Relaxed structures: P6/mmm TaB2(10-12) on Pbcm PbO(100)

4 cells of TaB2(10-12) on 3 of PbO(100), with [4-2-2-3] along [01-1]; the film is strained by +4.0% and −3.2% in the plane and +0.4% along its normal. The learned potential PET-MAD placed the film on the substrate, for up to three pairs of terminations. DFT then relaxed up to 6 Å on each side of the interface, with the rest of the substrate held and the rest of the film rigid, and the same atoms of each slab alone.

The interface (64 B, 48 O, 48 Pb and 32 Ta atoms), relaxed in r2SCAN+rVV10:
192
Lattice="4.724 5.5022 0 -9.448 5.5022 0 0 0 48" pbc="T T F"
Pb -1.169 2.788 7.177
Pb -8.255 5.42 7.175
Pb -3.531 5.42 7.175
Pb 1.193 5.42 7.175
Pb -5.893 8.29 7.177
Pb -1.169 8.29 7.177
O -3.53 3.232 7.74
O 1.194 3.232 7.74
O -5.893 4.978 7.739
O -1.169 4.978 7.739
O 3.555 4.978 7.739
O -3.53 8.734 7.74
O -1.167 2.225 9.333
O -8.256 5.987 9.33
O -3.532 5.987 9.33
O 1.192 5.987 9.33
O -5.891 7.727 9.333
O -1.167 7.727 9.333
Pb -3.528 2.67 9.898
Pb 1.196 2.67 9.898
Pb -5.891 5.541 9.894
Pb -1.167 5.541 9.894
Pb 3.557 5.541 9.894
Pb -3.528 8.172 9.898
Pb -1.181 2.809 13.106
Pb -8.267 5.444 13.106
Pb -3.543 5.444 13.106
Pb 1.181 5.444 13.106
Pb -5.905 8.311 13.106
Pb -1.181 8.311 13.106
O -3.543 3.254 13.676
O 1.181 3.254 13.676
O -5.905 4.999 13.676
O -1.181 4.999 13.676
O 3.543 4.999 13.676
O -3.543 8.756 13.676
O -1.181 2.248 15.268
O -8.267 6.005 15.268
O -3.543 6.005 15.268
O 1.181 6.005 15.268
O -5.905 7.75 15.268
O -1.181 7.751 15.268
Pb -3.543 2.693 15.838
Pb 1.181 2.693 15.838
Pb -5.905 5.56 15.838
Pb -1.181 5.56 15.838
Pb 3.543 5.56 15.838
Pb -3.543 8.195 15.838
Pb -1.181 2.809 19.021
Pb -8.267 5.444 19.021
Pb -3.543 5.444 19.021
Pb 1.181 5.444 19.021
Pb -5.905 8.311 19.021
Pb -1.181 8.311 19.021
O -3.543 3.254 19.591
O 1.181 3.254 19.591
O -5.905 4.999 19.591
O -1.181 4.999 19.591
O 3.543 4.999 19.591
O -3.543 8.756 19.591
O -1.181 2.248 21.183
O -8.267 6.005 21.183
O -3.543 6.005 21.183
O 1.181 6.005 21.183
O -5.905 7.75 21.183
O -1.181 7.751 21.183
Pb -3.543 2.693 21.753
Pb 1.181 2.693 21.753
Pb -5.905 5.56 21.753
Pb -1.181 5.56 21.753
Pb 3.543 5.56 21.753
Pb -3.543 8.195 21.753
Pb -0.99 3.341 24.782
Pb -3.577 5.631 24.813
Pb -5.895 8.614 24.9
Pb -1.373 8.665 24.862
Pb 1.372 5.92 25.042
O -3.199 3.504 25.449
O 3.566 5.273 25.424
O -5.742 5.24 25.484
O -1.046 5.405 25.486
O 1.24 3.683 25.595
O -3.53 9.148 25.634
Pb -8.555 5.853 25.752
O -3.46 6.251 26.93
O -5.69 7.957 27.033
O -1.181 8.101 26.96
O 1.145 6.485 27.184
Pb -1.181 5.961 27.591
Pb 1.565 2.873 27.733
Pb -3.638 3.153 27.68
Pb -5.57 5.76 27.733
Pb -3.516 8.403 27.718
O -8.913 5.63 28.298
O -1.077 2.884 28.381
Pb 2.659 5.498 28.684
Ta -0.689 3.072 30.182
Ta -8.804 5.727 30.173
Ta -1.763 5.863 30.43
B -0.672 7.93 30.416
Ta -2.897 8.519 30.463
B -5.516 4.022 30.728
B 1.502 3.959 30.717
B 0.394 6.749 30.728
B -6.74 6.772 30.747
B -6.732 5.118 30.891
B 1.412 2.3 31.034
B 0.3 5.077 30.957
Ta -3.486 3.332 31.648
Ta 2.451 6.087 31.645
Ta -4.672 6.078 31.652
Ta -5.852 8.815 31.665
B -0.061 1.623 32.046
B -1.254 4.382 32.113
B -3.601 9.87 32.132
B -2.451 7.112 32.185
B -1.35 2.67 32.517
B 4.563 5.429 32.512
B -2.556 5.408 32.564
B -3.727 8.173 32.562
Ta 0.836 3.689 33.025
Ta -7.432 6.444 33.044
Ta -0.32 6.452 33.042
Ta -6.22 3.713 33.072
B -2.801 1.988 33.473
B -3.998 4.737 33.487
B 3.095 4.743 33.472
B -5.176 7.494 33.49
B -4.105 3.03 33.921
B -5.286 5.79 33.947
B 1.801 5.789 33.944
B -6.477 8.541 33.935
Ta -0.711 1.317 34.405
Ta -1.879 4.07 34.432
Ta -3.084 6.806 34.446
Ta -4.254 9.577 34.422
B 1.539 2.37 34.896
B -6.724 5.113 34.905
B 0.362 5.129 34.894
B -0.82 7.871 34.907
B 0.257 3.422 35.368
B -8.008 6.168 35.371
B -0.922 6.174 35.367
B -2.103 8.917 35.365
Ta -4.594 4.47 35.842
Ta 2.492 4.47 35.842
Ta -5.775 7.221 35.842
Ta 1.311 7.221 35.842
B -1.161 2.763 36.296
B -9.428 5.514 36.296
B -2.342 5.514 36.296
B -3.523 8.265 36.296
B -1.288 1.056 36.749
B -2.469 3.807 36.749
B -3.65 6.558 36.749
B -4.831 9.309 36.749
Ta 0.932 2.088 37.262
Ta -7.335 4.839 37.262
Ta -0.249 4.839 37.262
Ta -1.43 7.59 37.262
B -3.919 3.125 37.691
B -5.1 5.877 37.691
B 1.986 5.877 37.691
B -6.281 8.628 37.691
B -5.252 4.157 38.148
B 1.834 4.157 38.148
B -6.433 6.908 38.148
B 0.653 6.908 38.148
Ta -1.778 2.466 38.589
Ta -2.959 5.218 38.589
Ta 4.127 5.218 38.589
Ta -4.14 7.969 38.589
B 0.403 3.483 39.274
B -7.864 6.234 39.274
B -0.778 6.234 39.274
B -1.959 8.985 39.274
B 0.288 1.783 39.705
B -0.893 4.534 39.705
B -2.074 7.285 39.705
B -3.255 10.036 39.705
Ta -4.473 2.87 39.943
Ta -5.654 5.621 39.943
Ta 1.432 5.621 39.943
Ta -6.835 8.372 39.943
B -1.173 1.084 40.504
B -2.354 3.836 40.504
B -3.535 6.587 40.504
B -4.716 9.338 40.504
B -2.491 2.127 40.768
B -3.672 4.878 40.768
B 3.414 4.878 40.768
B -4.853 7.629 40.768

The strained slab of P6/mmm TaB2(10-12) alone (64 B and 32 Ta atoms), relaxed in r2SCAN+rVV10:
96
Lattice="4.724 5.5022 0 -9.448 5.5022 0 0 0 24" pbc="T T F"
B 1.849 2.605 6.832
Ta -0.358 3.247 6.84
B -6.418 5.356 6.832
B 0.669 5.356 6.831
Ta -8.625 5.998 6.84
Ta -1.539 5.998 6.84
B -0.513 8.107 6.834
Ta -2.72 8.749 6.84
B -5.312 4.209 7.098
B 1.774 4.209 7.098
B -6.493 6.96 7.098
B 0.593 6.96 7.098
Ta -3.29 3.495 8.022
Ta -4.471 6.246 8.022
Ta 2.615 6.246 8.022
Ta -5.652 8.998 8.022
B 0.094 1.785 8.548
B -1.087 4.536 8.548
B -2.268 7.287 8.548
B -3.449 10.038 8.548
B -0.016 0.077 8.955
B -1.197 2.828 8.955
B -2.378 5.58 8.955
B -3.559 8.331 8.955
Ta -6.055 3.873 9.441
Ta 1.031 3.873 9.441
Ta -7.236 6.625 9.441
Ta -0.15 6.625 9.441
B -2.642 2.156 9.877
B -3.823 4.907 9.877
B 3.263 4.907 9.877
B -5.004 7.658 9.877
B -3.938 3.201 10.322
B -5.119 5.952 10.322
B 1.967 5.952 10.321
B -6.3 8.704 10.322
Ta -0.53 1.488 10.823
Ta -1.712 4.239 10.823
Ta -2.892 6.99 10.823
Ta -4.073 9.742 10.823
B 1.713 2.54 11.288
B -6.554 5.291 11.288
B 0.532 5.291 11.288
B -0.649 8.042 11.288
B 0.436 3.588 11.764
B -7.831 6.339 11.764
B -0.745 6.339 11.764
B -1.926 9.09 11.764
Ta -3.24 1.886 12.237
Ta -4.421 4.637 12.237
Ta 2.665 4.637 12.237
Ta -5.602 7.388 12.237
B -0.988 2.93 12.692
B -9.255 5.681 12.692
B -2.169 5.681 12.692
B -3.35 8.432 12.692
B -1.115 1.223 13.145
B -2.296 3.974 13.145
B -3.477 6.725 13.145
B -4.658 9.476 13.145
Ta 1.105 2.255 13.658
Ta -7.162 5.006 13.658
Ta -0.076 5.006 13.658
Ta -1.257 7.758 13.658
B -3.746 3.293 14.087
B -4.927 6.044 14.087
B 2.159 6.044 14.087
B -6.108 8.795 14.087
B -5.079 4.324 14.544
B 2.007 4.324 14.544
B -6.26 7.076 14.544
B 0.826 7.076 14.544
Ta -1.606 2.634 14.985
Ta -2.787 5.385 14.985
Ta 4.3 5.385 14.985
Ta -3.968 8.136 14.985
B 0.576 3.65 15.67
B -7.691 6.402 15.67
B -0.605 6.402 15.67
B -1.786 9.153 15.67
B 0.461 1.95 16.101
B -7.806 4.701 16.101
B -0.72 4.701 16.101
B -1.901 7.452 16.101
Ta -4.3 3.037 16.338
Ta -5.481 5.788 16.338
Ta 1.605 5.788 16.338
Ta -6.662 8.54 16.338
B -1 1.252 16.9
B -2.182 4.003 16.9
B -3.362 6.754 16.9
B -4.544 9.505 16.9
B -2.318 2.294 17.164
B -3.499 5.045 17.164
B 3.587 5.045 17.164
B -4.68 7.796 17.164

The interface (64 B, 48 O, 48 Pb and 32 Ta atoms), relaxed in r2SCAN+rVV10:
192
Lattice="4.724 5.5022 0 -9.448 5.5022 0 0 0 48" pbc="T T F"
Pb -1.169 2.788 7.278
Pb -8.255 5.42 7.276
Pb -3.531 5.42 7.276
Pb 1.193 5.42 7.276
Pb -5.893 8.29 7.278
Pb -1.169 8.29 7.278
O -3.53 3.232 7.842
O 1.194 3.232 7.842
O -5.893 4.978 7.84
O -1.169 4.978 7.84
O 3.555 4.978 7.84
O -3.53 8.734 7.842
O -1.167 2.225 9.434
O -8.256 5.987 9.432
O -3.532 5.987 9.432
O 1.192 5.987 9.432
O -5.891 7.727 9.434
O -1.167 7.727 9.434
Pb -3.528 2.67 9.999
Pb 1.196 2.67 9.999
Pb -5.891 5.541 9.996
Pb -1.167 5.541 9.996
Pb 3.557 5.541 9.996
Pb -3.528 8.172 9.999
Pb -1.181 2.809 13.208
Pb -8.267 5.444 13.208
Pb -3.543 5.444 13.208
Pb 1.181 5.444 13.208
Pb -5.905 8.311 13.208
Pb -1.181 8.311 13.208
O -3.543 3.254 13.778
O 1.181 3.254 13.778
O -5.905 4.999 13.778
O -1.181 4.999 13.778
O 3.543 4.999 13.778
O -3.543 8.756 13.778
O -1.181 2.248 15.369
O -8.267 6.005 15.369
O -3.543 6.005 15.369
O 1.181 6.005 15.369
O -5.905 7.75 15.369
O -1.181 7.751 15.369
Pb -3.543 2.693 15.939
Pb 1.181 2.693 15.939
Pb -5.905 5.56 15.939
Pb -1.181 5.56 15.939
Pb 3.543 5.56 15.939
Pb -3.543 8.195 15.939
Pb -1.181 2.809 19.123
Pb -8.267 5.444 19.123
Pb -3.543 5.444 19.123
Pb 1.181 5.444 19.123
Pb -5.905 8.311 19.123
Pb -1.181 8.311 19.123
O -3.543 3.254 19.693
O 1.181 3.254 19.693
O -5.905 4.999 19.693
O -1.181 4.999 19.693
O 3.543 4.999 19.693
O -3.543 8.756 19.693
O -1.181 2.248 21.284
O -8.267 6.005 21.284
O -3.543 6.005 21.284
O 1.181 6.005 21.284
O -5.905 7.75 21.284
O -1.181 7.751 21.284
Pb -3.543 2.693 21.854
Pb 1.181 2.693 21.854
Pb -5.905 5.56 21.854
Pb -1.181 5.56 21.854
Pb 3.543 5.56 21.854
Pb -3.543 8.195 21.854
Pb -8.254 5.293 25.02
Pb -3.547 5.277 25.031
Pb -1.146 2.664 25.095
Pb 1.159 5.317 25.075
Pb -1.245 8.128 25.051
Pb -5.905 8.191 25.071
O -3.587 3.079 25.543
O -5.913 4.827 25.499
O 1.203 3.135 25.626
O 3.518 4.888 25.571
O -1.196 4.822 25.683
O -3.56 8.641 25.735
O -3.579 5.813 27.192
O -8.262 5.91 27.155
O 1.157 5.857 27.249
O -5.883 7.601 27.219
O -1.217 7.581 27.226
O -1.252 2.139 27.264
Pb -3.599 2.562 27.712
Pb -5.947 5.35 27.719
Pb 3.61 5.445 27.739
Pb 1.251 2.579 27.82
Pb -1.183 5.402 27.842
Pb -3.578 7.95 27.848
B -3.658 3.006 30.286
B -4.837 5.755 30.358
B 2.212 5.761 30.38
B -6.046 8.508 30.367
B -6.154 6.819 30.636
B -4.952 4.063 30.662
B 2.107 4.054 30.658
B 0.939 6.795 30.663
Ta -1.655 2.285 31.238
Ta -2.823 5.037 31.203
Ta 4.22 5.036 31.185
Ta -4.022 7.791 31.153
B 0.66 3.375 31.503
B -7.611 6.124 31.468
B -0.522 6.122 31.505
B -1.704 8.875 31.482
B 0.547 1.669 31.902
B -0.629 4.425 31.909
B -1.814 7.178 31.899
B -2.999 9.927 31.896
Ta -4.374 2.676 32.548
Ta -5.544 5.432 32.545
Ta 1.536 5.439 32.585
Ta -6.719 8.188 32.571
B -0.888 0.993 32.98
B -2.071 3.747 32.98
B -3.253 6.502 32.96
B -4.432 9.25 32.959
B -2.203 2.035 33.446
B -3.387 4.787 33.434
B 3.702 4.785 33.437
B -4.568 7.537 33.427
Ta 0.009 3.069 33.936
Ta -8.259 5.815 33.933
Ta -1.189 5.822 33.934
Ta -2.361 8.572 33.923
B -4.835 4.111 34.395
B 2.254 4.111 34.416
B -6.016 6.861 34.405
B 1.071 6.866 34.409
B -6.147 5.146 34.852
B 0.938 5.146 34.861
B -7.328 7.898 34.858
B -0.24 7.9 34.853
Ta -2.735 3.434 35.3
Ta -3.916 6.182 35.288
Ta 3.172 6.182 35.297
Ta -5.088 8.932 35.289
B 0.697 1.742 35.795
B -7.57 4.493 35.795
B -0.484 4.493 35.795
B -1.665 7.244 35.795
B -0.6 2.791 36.256
B -8.867 5.542 36.256
B -1.781 5.542 36.256
B -2.962 8.293 36.256
Ta -5.443 3.831 36.736
Ta 1.643 3.831 36.736
Ta -6.624 6.582 36.736
Ta 0.462 6.582 36.736
B -2.023 2.123 37.201
B -3.204 4.874 37.201
B 3.882 4.874 37.201
B -4.385 7.625 37.201
B -3.33 3.169 37.654
B -4.511 5.92 37.654
B 2.575 5.92 37.654
B -5.692 8.671 37.654
Ta 0.08 1.447 38.114
Ta -1.101 4.198 38.114
Ta -2.282 6.949 38.114
Ta -3.463 9.7 38.114
B -5.949 5.237 38.596
B 1.137 5.237 38.596
B -7.13 7.988 38.596
B -0.044 7.988 38.596
B 0.996 3.519 39.019
B -7.271 6.27 39.019
B -0.185 6.27 39.019
B -1.366 9.021 39.019
Ta -2.637 1.841 39.505
Ta -3.818 4.592 39.505
Ta 3.269 4.592 39.505
Ta -4.998 7.343 39.505
B -0.543 2.8 40.25
B -8.81 5.551 40.25
B -1.724 5.551 40.25
B -2.905 8.302 40.25
B -0.598 1.139 40.414
B -1.779 3.89 40.414
B -2.96 6.641 40.414
B -4.141 9.392 40.414
Ta 1.603 2.128 40.741
Ta -6.665 4.879 40.741
Ta 0.421 4.879 40.741
Ta -0.759 7.63 40.741

The strained slab of P6/mmm TaB2(10-12) alone (64 B and 32 Ta atoms), relaxed in r2SCAN+rVV10:
96
Lattice="4.724 5.5022 0 -9.448 5.5022 0 0 0 24" pbc="T T F"
B -3.658 2.993 6.785
B -4.839 5.744 6.785
B 2.247 5.744 6.785
B -6.02 8.495 6.785
B -4.967 4.042 7.061
B 2.119 4.042 7.061
B -6.148 6.793 7.061
B 0.938 6.793 7.061
Ta -1.666 2.261 7.637
Ta -2.847 5.013 7.637
Ta 4.239 5.013 7.637
Ta -4.028 7.764 7.637
B 0.659 3.353 7.918
B -7.608 6.104 7.918
B -0.522 6.103 7.918
B -1.703 8.855 7.918
B 0.549 1.653 8.338
B -0.632 4.404 8.338
B -1.813 7.155 8.338
B -2.994 9.906 8.338
Ta -4.374 2.655 8.994
Ta -5.555 5.406 8.994
Ta 1.531 5.406 8.994
Ta -6.736 8.157 8.994
B -0.889 0.975 9.41
B -2.07 3.726 9.41
B -3.251 6.477 9.41
B -4.432 9.228 9.41
B -2.209 2.012 9.867
B -3.39 4.763 9.867
B 3.696 4.763 9.867
B -4.571 7.514 9.867
Ta 0 3.046 10.364
Ta -8.267 5.797 10.364
Ta -1.181 5.797 10.364
Ta -2.362 8.548 10.364
B -4.835 4.09 10.838
B 2.251 4.09 10.838
B -6.016 6.841 10.838
B 1.07 6.841 10.838
B -6.145 5.128 11.289
B 0.941 5.128 11.289
B -7.326 7.879 11.289
B -0.24 7.879 11.289
Ta -2.732 3.409 11.732
Ta -3.914 6.16 11.732
Ta 3.172 6.161 11.732
Ta -5.095 8.912 11.732
B 0.697 1.72 12.229
B -7.57 4.471 12.229
B -0.483 4.471 12.229
B -1.665 7.222 12.229
B -0.599 2.769 12.69
B -8.866 5.52 12.69
B -1.78 5.52 12.69
B -2.961 8.271 12.69
Ta -5.443 3.809 13.17
Ta 1.643 3.81 13.17
Ta -6.623 6.561 13.17
Ta 0.462 6.561 13.17
B -2.022 2.101 13.635
B -3.203 4.852 13.635
B 3.883 4.852 13.635
B -4.384 7.604 13.635
B -3.329 3.147 14.088
B -4.51 5.898 14.088
B 2.576 5.898 14.088
B -5.691 8.649 14.088
Ta 0.08 1.425 14.548
Ta -1.101 4.176 14.548
Ta -2.282 6.927 14.548
Ta -3.463 9.678 14.548
B -5.948 5.215 15.03
B 1.138 5.215 15.03
B -7.129 7.966 15.03
B -0.043 7.967 15.03
B 0.996 3.497 15.453
B -7.271 6.248 15.453
B -0.185 6.248 15.453
B -1.366 8.999 15.453
Ta -2.636 1.82 15.939
Ta -3.817 4.571 15.939
Ta 3.269 4.571 15.939
Ta -4.998 7.322 15.939
B -0.542 2.778 16.684
B -8.809 5.529 16.684
B -1.723 5.529 16.684
B -2.904 8.28 16.684
B -0.597 1.117 16.848
B -1.778 3.868 16.848
B -2.959 6.619 16.848
B -4.14 9.37 16.848
Ta 1.603 2.106 17.175
Ta -6.664 4.857 17.175
Ta 0.422 4.857 17.175
Ta -0.759 7.608 17.175
